Relaxed structures: TiAl3

In TiAl3, one Ti atom in 8 was replaced by Cr, Fe or Pt. All runs used one cell of 32 atoms, in which the atoms and the lattice relaxed.

Cr substituting for Ti in TiAl3 (Pm-3m), 1 in 8, spin-polarized, relaxed in r2SCAN:
{"group": "Pm-3m", "cell": {"a": 7.906}, "sites": [["Al", "12i", 0, 0.2485, 0.2485], ["Al", "12j", 0.2488, 0.2488, 0.5], ["Cr", "1a", 0, 0, 0], ["Ti", "1b", 0.5, 0.5, 0.5], ["Ti", "3c", 0, 0.5, 0.5], ["Ti", "3d", 0, 0, 0.5]]}

Cr substituting for Ti in TiAl3 (Pm-3m), 1 in 8, spin-polarized, relaxed in PBEsol:
{"group": "Pm-3m", "cell": {"a": 7.882}, "sites": [["Al", "12i", 0, 0.2477, 0.2477], ["Al", "12j", 0.2487, 0.2487, 0.5], ["Cr", "1a", 0, 0, 0], ["Ti", "1b", 0.5, 0.5, 0.5], ["Ti", "3c", 0, 0.5, 0.5], ["Ti", "3d", 0, 0, 0.5]]}

Cr substituting for Ti in TiAl3 (Pm-3m), 1 in 8, spin-polarized, relaxed in r2SCAN+rVV10:
{"group": "Pm-3m", "cell": {"a": 7.895}, "sites": [["Al", "12i", 0, 0.2485, 0.2485], ["Al", "12j", 0.2488, 0.2488, 0.5], ["Cr", "1a", 0, 0, 0], ["Ti", "1b", 0.5, 0.5, 0.5], ["Ti", "3c", 0, 0.5, 0.5], ["Ti", "3d", 0, 0, 0.5]]}

Cr substituting for Ti in TiAl3 (Pm-3m), 1 in 8, spin-polarized, relaxed in HSE06:
{"group": "Pm-3m", "cell": {"a": 7.917}, "sites": [["Al", "12i", 0, 0.2495, 0.2495], ["Al", "12j", 0.2487, 0.2487, 0.5], ["Cr", "1a", 0, 0, 0], ["Ti", "1b", 0.5, 0.5, 0.5], ["Ti", "3c", 0, 0.5, 0.5], ["Ti", "3d", 0, 0, 0.5]]}

Cr substituting for Ti in TiAl3 (Pm-3m), 1 in 8, spin-polarized, relaxed in HISS:
{"group": "Pm-3m", "cell": {"a": 7.897}, "sites": [["Al", "12i", 0, 0.2498, 0.2498], ["Al", "12j", 0.2485, 0.2485, 0.5], ["Cr", "1a", 0, 0, 0], ["Ti", "1b", 0.5, 0.5, 0.5], ["Ti", "3c", 0, 0.5, 0.5], ["Ti", "3d", 0, 0, 0.5]]}

Fe substituting for Ti in TiAl3 (Pm-3m), 1 in 8, spin-polarized, relaxed in r2SCAN:
{"group": "Pm-3m", "cell": {"a": 7.892}, "sites": [["Al", "12i", 0, 0.2475, 0.2475], ["Al", "12j", 0.248, 0.248, 0.5], ["Fe", "1a", 0, 0, 0], ["Ti", "1b", 0.5, 0.5, 0.5], ["Ti", "3c", 0, 0.5, 0.5], ["Ti", "3d", 0, 0, 0.5]]}

Fe substituting for Ti in TiAl3 (Pm-3m), 1 in 8, spin-polarized, relaxed in PBEsol:
{"group": "Pm-3m", "cell": {"a": 7.87}, "sites": [["Al", "12i", 0, 0.2465, 0.2465], ["Al", "12j", 0.2478, 0.2478, 0.5], ["Fe", "1a", 0, 0, 0], ["Ti", "1b", 0.5, 0.5, 0.5], ["Ti", "3c", 0, 0.5, 0.5], ["Ti", "3d", 0, 0, 0.5]]}

Fe substituting for Ti in TiAl3 (Pm-3m), 1 in 8, spin-polarized, relaxed in r2SCAN+rVV10:
{"group": "Pm-3m", "cell": {"a": 7.881}, "sites": [["Al", "12i", 0, 0.2475, 0.2475], ["Al", "12j", 0.248, 0.248, 0.5], ["Fe", "1a", 0, 0, 0], ["Ti", "1b", 0.5, 0.5, 0.5], ["Ti", "3c", 0, 0.5, 0.5], ["Ti", "3d", 0, 0, 0.5]]}

Fe substituting for Ti in TiAl3 (Pm-3m), 1 in 8, spin-polarized, relaxed in HSE06 (doubtful):
{"group": "Pm-3m", "cell": {"a": 7.904}, "sites": [["Al", "12i", 0, 0.2484, 0.2484], ["Al", "12j", 0.2482, 0.2482, 0.5], ["Fe", "1a", 0, 0, 0], ["Ti", "1b", 0.5, 0.5, 0.5], ["Ti", "3c", 0, 0.5, 0.5], ["Ti", "3d", 0, 0, 0.5]]}

Fe substituting for Ti in TiAl3 (Pm-3m), 1 in 8, spin-polarized, relaxed in HISS (doubtful):
{"group": "Pm-3m", "cell": {"a": 7.882}, "sites": [["Al", "12i", 0, 0.2484, 0.2484], ["Al", "12j", 0.2483, 0.2483, 0.5], ["Fe", "1a", 0, 0, 0], ["Ti", "1b", 0.5, 0.5, 0.5], ["Ti", "3c", 0, 0.5, 0.5], ["Ti", "3d", 0, 0, 0.5]]}

Pt substituting for Ti in TiAl3 (Pm-3m), 1 in 8, relaxed in r2SCAN:
{"group": "P4mm", "cell": {"a": 7.917, "c": 7.946}, "sites": [["Al", "4d", 0.2459, 0.2459, 0.9954], ["Al", "4d", 0.2488, 0.2488, 0.4971], ["Al", "4e", 0, 0.2453, 0.7488], ["Al", "4e", 0, 0.2586, 0.2511], ["Al", "4f", 0.2471, 0.5, 0.7488], ["Al", "4f", 0.2492, 0.5, 0.2424], ["Pt", "1a", 0, 0, 0.0707], ["Ti", "1a", 0, 0, 0.4968], ["Ti", "1b", 0.5, 0.5, 0.4965], ["Ti", "1b", 0.5, 0.5, 0.9934], ["Ti", "2c", 0, 0.5, 0.4981], ["Ti", "2c", 0, 0.5, 0.9938]]}

Pt substituting for Ti in TiAl3 (Pm-3m), 1 in 8, relaxed in PBEsol:
{"group": "P4mm", "cell": {"a": 7.902, "c": 7.936}, "sites": [["Al", "4d", 0.2455, 0.2455, 0.9954], ["Al", "4d", 0.2491, 0.2491, 0.4971], ["Al", "4e", 0, 0.2451, 0.7489], ["Al", "4e", 0, 0.259, 0.2516], ["Al", "4f", 0.2473, 0.5, 0.7484], ["Al", "4f", 0.2495, 0.5, 0.2424], ["Pt", "1a", 0, 0, 0.0707], ["Ti", "1a", 0, 0, 0.4971], ["Ti", "1b", 0.5, 0.5, 0.4967], ["Ti", "1b", 0.5, 0.5, 0.993], ["Ti", "2c", 0, 0.5, 0.4982], ["Ti", "2c", 0, 0.5, 0.9932]]}

Pt substituting for Ti in TiAl3 (Pm-3m), 1 in 8, relaxed in r2SCAN+rVV10:
{"group": "P4mm", "cell": {"a": 7.905, "c": 7.932}, "sites": [["Al", "4d", 0.246, 0.246, 0.9955], ["Al", "4d", 0.2487, 0.2487, 0.4972], ["Al", "4e", 0, 0.2452, 0.749], ["Al", "4e", 0, 0.2583, 0.251], ["Al", "4f", 0.2471, 0.5, 0.7488], ["Al", "4f", 0.2492, 0.5, 0.2426], ["Pt", "1a", 0, 0, 0.0687], ["Ti", "1a", 0, 0, 0.4966], ["Ti", "1b", 0.5, 0.5, 0.4966], ["Ti", "1b", 0.5, 0.5, 0.9936], ["Ti", "2c", 0, 0.5, 0.4981], ["Ti", "2c", 0, 0.5, 0.9939]]}

Pt substituting for Ti in TiAl3 (Pm-3m), 1 in 8, relaxed in HSE06:
{"group": "P4mm", "cell": {"a": 7.921, "c": 7.962}, "sites": [["Al", "4d", 0.2455, 0.2455, 0.9946], ["Al", "4d", 0.2491, 0.2491, 0.497], ["Al", "4e", 0, 0.2458, 0.7478], ["Al", "4e", 0, 0.2608, 0.2525], ["Al", "4f", 0.2471, 0.5, 0.7485], ["Al", "4f", 0.2494, 0.5, 0.2413], ["Pt", "1a", 0, 0, 0.0823], ["Ti", "1a", 0, 0, 0.4977], ["Ti", "1b", 0.5, 0.5, 0.4956], ["Ti", "1b", 0.5, 0.5, 0.9929], ["Ti", "2c", 0, 0.5, 0.4975], ["Ti", "2c", 0, 0.5, 0.993]]}

Pt substituting for Ti in TiAl3 (Pm-3m), 1 in 8, relaxed in HISS:
{"group": "P4mm", "cell": {"a": 7.894, "c": 7.936}, "sites": [["Al", "4d", 0.246, 0.246, 0.9946], ["Al", "4d", 0.2491, 0.2491, 0.4971], ["Al", "4e", 0, 0.2462, 0.7473], ["Al", "4e", 0, 0.2605, 0.2527], ["Al", "4f", 0.2469, 0.5, 0.7488], ["Al", "4f", 0.2493, 0.5, 0.2413], ["Pt", "1a", 0, 0, 0.0815], ["Ti", "1a", 0, 0, 0.4973], ["Ti", "1b", 0.5, 0.5, 0.4957], ["Ti", "1b", 0.5, 0.5, 0.9933], ["Ti", "2c", 0, 0.5, 0.4971], ["Ti", "2c", 0, 0.5, 0.9934]]}
